Relaxed surfaces of BaCuGe (P63/mmc)

Miller indices refer to the conventional cell with roughly a = 4.3 Å, c = 9.3 Å. A slab's termination, or an adsorbate's site, needn't be the most stable one. Unless it was free, the lattice is the bulk crystal's, which may come from another functional.

A (10-13) slab (20 Ba, 20 Cu and 20 Ge atoms), relaxed in PBEsol:
60
Lattice="8.4352 0 0 2.1088 14.6599 0 0 0 27.9321" pbc="T T F"
Ba 8.437 3.876 7.938
Ge 8.435 6.992 8.378
Ge 4.218 4.453 8.976
Cu 2.051 5.863 9.013
Cu 6.384 5.863 9.01
Ba 2.036 9.448 9.126
Ba 6.396 9.442 9.128
Cu 2.112 12.644 9.575
Cu 6.321 12.621 9.596
Ge 4.212 11.835 10.143
Ge 8.439 11.88 10.176
Ba 2.134 0.6 10.308
Ba 6.296 0.61 10.309
Ge 2.101 4.036 10.596
Ge 6.335 4.038 10.595
Cu 8.436 2.997 11.167
Cu 4.218 3.084 11.165
Ba 8.434 6.564 11.702
Cu 4.218 9.939 11.656
Cu 8.436 9.979 11.693
Ba 4.222 6.595 11.777
Ge 2.11 9.015 12.498
Ge 6.326 9.026 12.507
Ge 8.436 1.234 12.801
Ge 4.215 1.278 12.799
Ba 2.113 12.473 12.834
Ba 6.321 12.494 12.851
Cu 2.112 0.294 13.697
Cu 6.321 0.292 13.693
Ba 2.109 3.739 13.966
Ba 6.326 3.739 13.966
Cu 2.105 7.184 14.235
Cu 6.332 7.187 14.239
Ge 4.217 6.245 15.132
Ge 8.438 6.201 15.134
Ba 8.44 9.645 15.081
Ba 4.213 9.666 15.098
Ge 4.216 13.124 15.435
Ge 8.435 13.113 15.426
Ba 4.219 0.915 16.23
Ba 8.431 0.884 16.155
Cu 6.326 12.16 16.239
Cu 2.109 12.2 16.277
Cu 8.434 4.395 16.767
Cu 4.217 4.482 16.765
Ge 2.116 3.443 17.336
Ge 6.317 3.441 17.337
Ba 2.083 6.879 17.624
Ba 6.356 6.869 17.623
Ge 2.114 10.304 17.79
Ge 6.323 10.259 17.756
Cu 8.44 9.518 18.336
Cu 4.214 9.494 18.357
Ba 4.291 12.691 18.806
Ba 8.366 12.697 18.804
Cu 2.166 1.616 18.92
Cu 6.268 1.616 18.922
Ge 8.435 3.026 18.956
Ge 4.217 0.487 19.554
Ba 4.215 3.603 19.994

A (11-24) slab (14 Ba, 14 Cu and 14 Ge atoms), relaxed in PBEsol:
42
Lattice="7.3051 0 0 0 12.8839 0 0 0 25.364" pbc="T T F"
Ba 0.066 3.911 7.872
Ba 7.239 10.353 7.872
Ge 1.147 0.72 8.13
Ge 6.158 7.162 8.13
Cu 6.161 0.378 8.263
Cu 1.144 6.82 8.263
Cu 4.972 5.585 9.445
Cu 2.333 12.027 9.445
Ba 3.702 2.324 9.451
Ge 2.598 5.466 9.525
Ba 3.603 8.766 9.451
Ge 4.707 11.908 9.525
Cu 1.274 4.077 11.01
Ge 6.115 4.112 11.02
Cu 6.032 10.519 11.01
Ge 1.19 10.554 11.02
Ba 7.281 0.935 11.227
Ba 0.024 7.377 11.227
Ge 2.471 2.76 12.682
Cu 4.883 2.76 12.682
Ba 3.653 5.981 12.682
Cu 2.422 9.202 12.682
Ge 4.834 9.202 12.682
Ba 3.653 12.423 12.682
Ba 7.281 4.585 14.137
Ba 0.024 11.026 14.137
Ge 6.115 1.408 14.344
Ge 1.19 7.85 14.344
Cu 1.274 1.443 14.354
Cu 6.032 7.885 14.354
Ge 2.598 0.054 15.839
Ge 4.707 6.496 15.839
Ba 3.702 3.196 15.913
Cu 2.333 6.376 15.919
Ba 3.603 9.638 15.913
Cu 4.972 12.818 15.919
Cu 6.161 5.142 17.101
Cu 1.144 11.584 17.101
Ge 1.147 4.799 17.234
Ge 6.158 11.241 17.234
Ba 0.066 1.609 17.492
Ba 7.239 8.051 17.492
